Relaxed structures: I-42d AgAlTe2(101) on I41/a ZrGeO4(112)

2 cells of AgAlTe2(101) on 2 of ZrGeO4(112), with [010] along [11-1]; the film is strained by +1.3% and −0.6% in the plane and −0.2% along its normal. The learned potential PET-MAD placed the film on the substrate, for up to three pairs of terminations. DFT then relaxed up to 6 Å on each side of the interface, with the rest of the substrate held and the rest of the film rigid, and the same atoms of each slab alone.

The interface (16 Ag, 16 Al, 28 Ge, 112 O, 32 Te and 28 Zr atoms), relaxed in r2SCAN+rVV10:
232
Lattice="6.3002 0 0 0 13.7703 0 0 0 56" pbc="T T F"
O 2.781 5.825 7.115
O 2.781 12.71 7.115
O 4.797 3.3 7.381
O 4.797 10.186 7.381
O 2.564 1.797 7.569
O 2.564 8.682 7.569
O 5.276 0.251 7.734
O 5.276 7.136 7.734
Ge 4.366 1.778 8.108
O 0.514 4.761 8.078
Ge 4.366 8.664 8.108
O 0.514 11.646 8.078
Zr 4.368 5.178 8.156
Zr 1.405 6.76 8.229
Zr 4.368 12.063 8.156
Zr 1.405 13.645 8.229
Ge 1.464 3.248 8.316
Ge 1.464 10.134 8.316
O 0.6 1.878 8.966
O 0.6 8.764 8.966
O 2.828 3.955 9.14
O 2.828 10.84 9.14
O 3.119 6.642 9.4
O 3.119 13.527 9.4
O 4.497 2.036 9.903
O 4.497 8.921 9.903
O 4.802 4.833 10.276
O 0.571 6.582 10.257
O 4.802 11.718 10.276
O 0.571 13.467 10.257
O 0.93 3.618 10.894
O 0.93 10.503 10.894
Ge 3.18 0.02 11.131
Zr 6.295 1.692 11.055
Zr 3.206 3.439 11.122
Ge 0.026 5.118 11.1
Ge 3.18 6.905 11.131
Zr 6.295 8.577 11.055
Zr 3.206 10.324 11.122
Ge 0.026 12.003 11.1
O 2.242 1.506 11.299
O 2.242 8.391 11.299
O 4.744 0.342 11.887
O 2.653 5.379 11.852
O 4.744 7.227 11.887
O 2.653 12.264 11.852
O 4.983 3.117 12.235
O 4.983 10.002 12.235
O 0.144 5.487 12.829
O 0.144 12.372 12.829
O 0.373 1.398 13.181
O 2.476 3.233 13.227
O 0.373 8.283 13.181
O 2.476 10.118 13.227
O 2.829 0.21 13.769
O 2.829 7.095 13.769
Zr 5.076 0 13.972
Ge 1.926 1.721 13.972
Ge 5.076 3.443 13.972
Zr 1.926 5.164 13.972
Zr 5.076 6.885 13.972
Ge 1.926 8.607 13.972
Ge 5.076 10.328 13.972
Zr 1.926 12.049 13.972
O 4.172 4.954 14.176
O 4.172 11.839 14.176
O 4.526 1.931 14.717
O 4.526 8.816 14.717
O 0.329 3.766 14.764
O 0.329 10.651 14.764
O 0.558 6.562 15.116
O 0.558 13.447 15.116
O 2.025 2.045 15.712
O 2.025 8.93 15.712
O 2.254 4.841 16.064
O 4.357 6.675 16.111
O 2.254 11.726 16.064
O 4.357 13.56 16.111
O 4.71 3.652 16.652
O 4.71 10.538 16.652
Ge 0.657 0 16.856
Zr 3.807 1.721 16.856
Zr 0.657 3.443 16.856
Ge 3.807 5.164 16.856
Ge 0.657 6.885 16.856
Zr 3.807 8.607 16.856
Zr 0.657 10.328 16.856
Ge 3.807 12.049 16.856
O 6.053 1.512 17.059
O 6.053 8.397 17.059
O 2.21 0.323 17.647
O 0.107 5.374 17.601
O 2.21 7.208 17.647
O 0.107 12.259 17.601
O 2.439 3.119 17.999
O 2.439 10.005 17.999
O 3.906 5.487 18.596
O 3.906 12.372 18.596
O 4.135 1.398 18.947
O 4.135 8.283 18.947
O 6.238 3.233 18.994
O 6.238 10.118 18.994
O 0.291 0.21 19.535
O 0.291 7.095 19.535
Zr 2.538 0 19.739
Ge 5.688 1.721 19.739
Ge 2.538 3.443 19.739
Zr 5.688 5.164 19.739
Zr 2.538 6.885 19.739
Ge 5.688 8.607 19.739
Ge 2.538 10.328 19.739
Zr 5.688 12.049 19.739
O 1.635 4.954 19.942
O 1.635 11.839 19.942
O 1.988 1.931 20.484
O 4.091 3.766 20.53
O 1.988 8.816 20.484
O 4.091 10.651 20.53
O 4.32 6.562 20.882
O 4.32 13.447 20.882
O 5.81 2.057 21.467
O 5.766 8.887 21.497
O 6.029 4.852 21.835
O 5.991 11.713 21.821
O 1.799 6.693 21.864
O 1.819 13.551 21.864
O 2.244 3.681 22.435
O 2.156 10.539 22.438
Ge 4.412 0.031 22.597
Zr 1.317 1.735 22.62
Zr 4.495 3.419 22.632
Ge 1.295 5.159 22.588
Ge 4.462 6.952 22.599
Zr 4.376 10.335 22.641
Ge 1.243 12.048 22.583
O 3.533 1.54 22.742
Zr 1.265 8.593 22.677
O 3.514 8.42 22.838
O 5.957 0.339 23.382
O 3.928 5.455 23.415
O 3.849 12.33 23.406
O 5.932 7.245 23.525
O 0.005 3.084 23.733
O 6.127 10.043 23.782
O 1.43 5.541 24.297
O 1.286 12.342 24.317
O 1.702 1.246 24.641
O 1.625 8.248 24.702
O 3.919 3.147 24.753
O 3.665 10.26 24.851
Zr 6.263 0.09 25.443
Zr 3.232 5.089 25.363
Zr 3.065 12.206 25.45
O 4.034 0.29 25.473
Ge 0.159 3.345 25.514
Ge 6.218 10.482 25.484
Zr 0.134 6.758 25.576
Ge 3.051 1.867 25.673
O 5.571 4.837 25.718
O 1.852 3.566 25.949
Ge 2.67 9.149 25.884
O 5.343 11.946 25.911
O 4.3 6.737 26.159
O 5.826 8.905 26.241
O 1.552 10.605 26.176
O 5.975 1.878 26.318
O 1.861 6.266 26.667
O 1.542 13.256 26.693
Al 3.146 7.248 27.402
Te 2.951 2.059 28.277
Te 5.911 8.566 28.288
Al 1.825 13.477 28.408
Te 3.311 11.36 28.805
Te 6.07 4.647 28.953
Al 1.768 9.416 29.677
Al 5.144 2.498 29.761
Te 3.107 7.196 30.043
Te 0.071 0.212 30.253
Ag 1.605 4.917 30.935
Ag 4.812 11.862 31.069
Te 3.405 2.944 31.761
Te 0.225 9.827 31.755
Ag 1.705 0.867 32.422
Ag 4.784 7.676 32.354
Te 0.114 5.584 33.242
Te 3.264 12.469 33.242
Al 4.838 3.564 33.836
Al 1.688 10.449 33.836
Te 6.28 1.474 34.531
Te 3.13 8.359 34.531
Al 1.69 6.27 35.229
Al 4.84 13.155 35.229
Te 3.261 4.247 35.824
Te 0.111 11.132 35.824
Ag 1.708 2.083 36.622
Ag 4.858 8.968 36.622
Te 0.229 6.863 37.331
Te 3.379 13.748 37.331
Ag 4.858 4.756 38.041
Ag 1.708 11.641 38.041
Te 0.114 2.592 38.84
Te 3.264 9.478 38.84
Al 4.838 0.572 39.434
Al 1.688 7.457 39.434
Te 3.13 5.368 40.129
Te 6.28 12.253 40.129
Al 1.69 3.279 40.827
Al 4.84 10.164 40.827
Te 3.261 1.255 41.422
Te 0.111 8.14 41.422
Ag 4.858 5.976 42.22
Ag 1.708 12.861 42.22
Te 0.229 3.871 42.929
Te 3.379 10.756 42.929
Ag 4.858 1.764 43.638
Ag 1.708 8.649 43.638
Te 3.26 6.504 44.455
Te 0.11 13.389 44.455
Al 1.676 4.495 45.027
Al 4.826 11.381 45.027
Te 3.095 2.366 45.703
Te 6.245 9.251 45.703
Al 1.612 0.313 46.522
Al 4.763 7.198 46.522
Te 6.255 5.02 46.953
Te 3.105 11.905 46.953
Ag 5.232 2.382 47.404
Ag 2.082 9.267 47.404
Ag 1.924 6.386 48.045
Ag 5.074 13.271 48.045
Te 0.761 0.995 48.865
Te 3.911 7.88 48.865

The strained slab of I-42d AgAlTe2(101) alone (16 Ag, 16 Al and 32 Te atoms), relaxed in r2SCAN+rVV10:
64
Lattice="6.3002 0 0 0 13.7703 0 0 0 34.56" pbc="T T F"
Te 3.266 1.701 6.707
Te 0.117 8.583 6.706
Te 0.122 4.356 7.647
Te 3.273 11.24 7.645
Al 5.338 6.665 7.964
Al 2.189 13.55 7.961
Al 4.907 2.413 8.577
Al 1.755 9.3 8.577
Te 0.064 0.281 9.312
Te 3.214 7.167 9.315
Ag 1.617 4.94 9.929
Ag 4.763 11.828 9.927
Te 3.469 2.989 10.715
Te 0.318 9.877 10.714
Ag 1.797 0.877 11.411
Ag 4.949 7.762 11.412
Te 0.177 5.586 12.23
Te 3.327 12.471 12.23
Al 4.901 3.566 12.825
Al 1.751 10.451 12.825
Te 0.043 1.476 13.519
Te 3.193 8.361 13.519
Al 1.753 6.272 14.218
Al 4.904 13.158 14.218
Te 3.324 4.249 14.812
Te 0.174 11.134 14.812
Ag 1.771 2.085 15.611
Ag 4.921 8.97 15.611
Te 0.292 6.865 16.32
Te 3.442 13.75 16.32
Ag 4.921 4.758 17.029
Ag 1.771 11.643 17.029
Te 0.177 2.595 17.828
Te 3.327 9.48 17.828
Al 4.901 0.574 18.422
Al 1.751 7.459 18.422
Te 3.193 5.37 19.117
Te 0.043 12.255 19.117
Al 1.753 3.281 19.816
Al 4.904 10.166 19.816
Te 3.324 1.257 20.41
Te 0.174 8.142 20.41
Ag 4.921 5.978 21.209
Ag 1.771 12.864 21.209
Te 0.292 3.873 21.918
Te 3.442 10.758 21.918
Ag 4.921 1.766 22.627
Ag 1.771 8.651 22.627
Te 3.323 6.506 23.443
Te 0.173 13.391 23.443
Al 1.739 4.498 24.016
Al 4.889 11.383 24.016
Te 3.158 2.368 24.692
Te 0.008 9.253 24.692
Al 1.676 0.315 25.51
Al 4.826 7.2 25.51
Te 0.018 5.022 25.942
Te 3.168 11.907 25.942
Ag 5.295 2.384 26.393
Ag 2.145 9.269 26.393
Ag 1.987 6.388 27.033
Ag 5.137 13.274 27.033
Te 0.824 0.997 27.854
Te 3.974 7.882 27.854

The interface (16 Ag, 16 Al, 28 Ge, 112 O, 32 Te and 28 Zr atoms), relaxed in r2SCAN+rVV10:
232
Lattice="6.3002 0 0 0 13.7703 0 0 0 56" pbc="T T F"
O 2.781 5.825 6.928
O 2.781 12.71 6.928
O 4.797 3.3 7.194
O 4.797 10.186 7.194
O 2.564 1.797 7.382
O 2.564 8.682 7.382
O 5.276 0.251 7.547
O 5.276 7.136 7.547
Ge 4.366 1.778 7.921
O 0.514 4.761 7.89
Ge 4.366 8.664 7.921
O 0.514 11.646 7.89
Zr 4.368 5.178 7.969
Zr 1.405 6.76 8.042
Zr 4.368 12.063 7.969
Zr 1.405 13.645 8.042
Ge 1.464 3.248 8.128
Ge 1.464 10.134 8.128
O 0.6 1.878 8.778
O 0.6 8.764 8.778
O 2.828 3.955 8.953
O 2.828 10.84 8.953
O 3.119 6.642 9.213
O 3.119 13.527 9.213
O 4.497 2.036 9.716
O 4.497 8.921 9.716
O 4.802 4.833 10.089
O 0.571 6.582 10.07
O 4.802 11.718 10.089
O 0.571 13.467 10.07
O 0.93 3.618 10.706
O 0.93 10.503 10.706
Ge 3.18 0.02 10.944
Zr 6.295 1.692 10.867
Zr 3.206 3.439 10.935
Ge 0.026 5.118 10.913
Ge 3.18 6.905 10.944
Zr 6.295 8.577 10.867
Zr 3.206 10.324 10.935
Ge 0.026 12.003 10.913
O 2.242 1.506 11.111
O 2.242 8.391 11.111
O 4.744 0.342 11.7
O 2.653 5.379 11.665
O 4.744 7.227 11.7
O 2.653 12.264 11.665
O 4.983 3.117 12.048
O 4.983 10.002 12.048
O 0.144 5.487 12.642
O 0.144 12.372 12.642
O 0.373 1.398 12.993
O 2.476 3.233 13.04
O 0.373 8.283 12.993
O 2.476 10.118 13.04
O 2.829 0.21 13.582
O 2.829 7.095 13.582
Zr 5.076 0 13.785
Ge 1.926 1.721 13.785
Ge 5.076 3.443 13.785
Zr 1.926 5.164 13.785
Zr 5.076 6.885 13.785
Ge 1.926 8.607 13.785
Ge 5.076 10.328 13.785
Zr 1.926 12.049 13.785
O 4.172 4.954 13.988
O 4.172 11.839 13.988
O 4.526 1.931 14.53
O 4.526 8.816 14.53
O 0.329 3.766 14.577
O 0.329 10.651 14.577
O 0.558 6.562 14.928
O 0.558 13.447 14.928
O 2.025 2.045 15.525
O 2.025 8.93 15.525
O 2.254 4.841 15.877
O 4.357 6.675 15.923
O 2.254 11.726 15.877
O 4.357 13.56 15.923
O 4.71 3.652 16.465
O 4.71 10.538 16.465
Ge 0.657 0 16.668
Zr 3.807 1.721 16.668
Zr 0.657 3.443 16.668
Ge 3.807 5.164 16.668
Ge 0.657 6.885 16.668
Zr 3.807 8.607 16.668
Zr 0.657 10.328 16.668
Ge 3.807 12.049 16.668
O 6.053 1.512 16.872
O 6.053 8.397 16.872
O 0.107 5.374 17.413
O 0.107 12.259 17.413
O 2.21 0.323 17.46
O 2.21 7.208 17.46
O 2.439 3.119 17.811
O 2.439 10.005 17.811
O 3.906 5.487 18.408
O 3.906 12.372 18.408
O 4.135 1.398 18.76
O 6.238 3.233 18.806
O 4.135 8.283 18.76
O 6.238 10.118 18.806
O 0.291 0.21 19.348
O 0.291 7.095 19.348
Zr 2.538 0 19.551
Ge 5.688 1.721 19.551
Ge 2.538 3.443 19.551
Zr 5.688 5.164 19.551
Zr 2.538 6.885 19.551
Ge 5.688 8.607 19.551
Ge 2.538 10.328 19.551
Zr 5.688 12.049 19.551
O 1.635 4.954 19.755
O 1.635 11.839 19.755
O 1.988 1.931 20.296
O 4.091 3.766 20.343
O 1.988 8.816 20.296
O 4.091 10.651 20.343
O 4.32 6.562 20.694
O 4.32 13.447 20.694
O 5.791 2.074 21.282
O 5.761 8.884 21.306
O 6.002 11.721 21.61
O 6.01 4.905 21.662
O 1.85 6.697 21.703
O 1.801 13.554 21.655
O 2.192 3.659 22.234
O 2.18 10.505 22.167
Ge 1.28 12.018 22.348
Ge 4.388 0.037 22.422
Zr 1.261 1.717 22.441
Ge 1.295 5.164 22.409
Ge 4.571 6.777 22.419
Zr 4.444 10.419 22.434
Zr 4.443 3.391 22.474
Zr 1.244 8.603 22.488
O 3.488 1.534 22.573
O 3.684 8.298 22.891
O 5.92 0.355 23.204
O 3.914 5.348 23.226
O 3.812 12.329 23.186
O 6.049 7.169 23.288
O 6.203 10.055 23.537
O 6.23 3.129 23.604
O 1.383 5.42 24.148
O 1.238 12.314 24.064
O 1.603 1.261 24.435
O 1.758 8.17 24.549
O 3.578 10.234 24.457
O 3.825 3.136 24.642
Ge 3.567 8.499 24.814
O 3.93 0.27 25.311
Zr 3.124 5.077 25.281
Ge 6.221 10.392 25.325
Zr 2.895 12.125 25.298
Zr 6.259 13.756 25.303
Ge 0.086 3.355 25.383
Zr 0.183 6.795 25.419
O 4.123 6.907 25.365
Ge 2.942 1.81 25.476
O 5.388 8.847 25.647
O 5.25 11.854 25.703
O 5.513 4.865 25.769
O 1.788 3.431 25.959
O 1.509 10.537 26.032
O 5.901 1.865 26.171
O 1.512 13.171 26.377
O 1.792 6.119 26.474
Te 3.022 1.302 28.159
Ag 1.781 9.807 28.171
Te 6.256 7.87 28.447
Ag 5.413 2.442 28.455
Ag 2.428 6.559 28.613
Ag 4.915 13.404 29.242
Te 0.509 4.297 29.739
Te 3.597 10.979 29.746
Al 1.932 2.227 30.366
Al 5.095 8.881 30.438
Te 0.572 0.036 31.072
Te 3.57 6.809 31.057
Al 5.124 4.785 31.713
Al 1.963 11.654 31.719
Te 3.562 2.762 32.344
Te 0.384 9.66 32.373
Ag 5.065 0.594 33.138
Ag 1.915 7.479 33.138
Te 0.244 5.374 33.847
Te 3.394 12.259 33.847
Ag 1.915 3.267 34.556
Ag 5.065 10.152 34.556
Te 0.359 1.104 35.355
Te 3.509 7.989 35.355
Al 5.085 5.969 35.95
Al 1.935 12.854 35.95
Te 3.643 3.879 36.644
Te 0.493 10.764 36.644
Al 5.083 1.79 37.343
Al 1.933 8.675 37.343
Te 0.362 6.652 37.937
Te 3.512 13.537 37.937
Ag 1.915 4.488 38.736
Ag 5.065 11.373 38.736
Te 0.244 2.383 39.444
Te 3.394 9.268 39.444
Ag 1.915 0.275 40.154
Ag 5.065 7.161 40.154
Te 3.509 4.997 40.953
Te 0.359 11.883 40.953
Al 5.085 2.977 41.547
Al 1.935 9.862 41.547
Te 3.643 0.887 42.242
Te 0.493 7.772 42.242
Al 1.933 5.683 42.94
Al 5.083 12.569 42.94
Te 0.362 3.66 43.535
Te 3.512 10.545 43.535
Ag 1.892 1.486 44.354
Ag 5.042 8.371 44.354
Te 3.37 6.259 45.048
Te 0.219 13.144 45.048
Ag 5.223 4.312 45.835
Ag 2.072 11.197 45.835
Te 3.624 2.084 46.454
Te 0.474 8.969 46.454
Al 1.928 6.833 47.184
Al 5.078 13.718 47.184
Al 1.499 2.574 47.81
Al 4.649 9.459 47.81
Te 0.419 4.886 48.115
Te 3.569 11.771 48.115
Te 0.414 0.658 49.061
Te 3.564 7.543 49.061

The strained slab of I-42d AgAlTe2(101) alone (16 Ag, 16 Al and 32 Te atoms), relaxed in r2SCAN+rVV10:
64
Lattice="6.3002 0 0 0 13.7703 0 0 0 34.56" pbc="T T F"
Te 2.83 1.39 6.708
Te 5.98 8.275 6.708
Ag 4.848 2.872 7.46
Ag 1.698 9.758 7.46
Ag 4.669 0.007 8.162
Ag 1.519 6.893 8.162
Te 0.471 4.249 8.61
Te 3.621 11.134 8.61
Al 1.976 2.084 9.044
Al 5.126 8.969 9.044
Te 0.491 0.037 9.87
Te 3.641 6.922 9.87
Al 5.058 4.789 10.541
Al 1.908 11.674 10.542
Te 3.475 2.775 11.119
Te 0.324 9.66 11.119
Ag 5.029 0.632 11.933
Ag 1.878 7.517 11.933
Te 0.208 5.412 12.642
Te 3.358 12.297 12.642
Ag 1.879 3.305 13.352
Ag 5.029 10.19 13.352
Te 0.322 1.142 14.151
Te 3.472 8.027 14.151
Al 5.049 6.006 14.745
Al 1.899 12.892 14.745
Te 3.606 3.917 15.44
Te 0.456 10.802 15.44
Al 5.046 1.828 16.138
Al 1.896 8.713 16.138
Te 0.326 6.689 16.733
Te 3.476 13.575 16.733
Ag 1.878 4.525 17.531
Ag 5.029 11.411 17.531
Te 0.208 2.42 18.24
Te 3.358 9.306 18.24
Ag 1.879 0.313 18.95
Ag 5.029 7.198 18.95
Te 3.472 5.035 19.749
Te 0.322 11.92 19.749
Al 5.049 3.015 20.343
Al 1.899 9.9 20.343
Te 3.606 0.925 21.038
Te 0.456 7.81 21.038
Al 1.896 5.721 21.736
Al 5.046 12.606 21.736
Te 0.326 3.698 22.331
Te 3.476 10.583 22.331
Ag 1.855 1.524 23.15
Ag 5.005 8.409 23.15
Te 3.333 6.297 23.844
Te 0.183 13.182 23.844
Ag 5.186 4.35 24.631
Ag 2.036 11.235 24.631
Te 3.587 2.121 25.249
Te 0.437 9.007 25.249
Al 1.892 6.87 25.979
Al 5.042 13.756 25.979
Al 1.463 2.611 26.606
Al 4.613 9.496 26.606
Te 0.382 4.924 26.911
Te 3.532 11.809 26.911
Te 0.378 0.695 27.856
Te 3.528 7.581 27.856
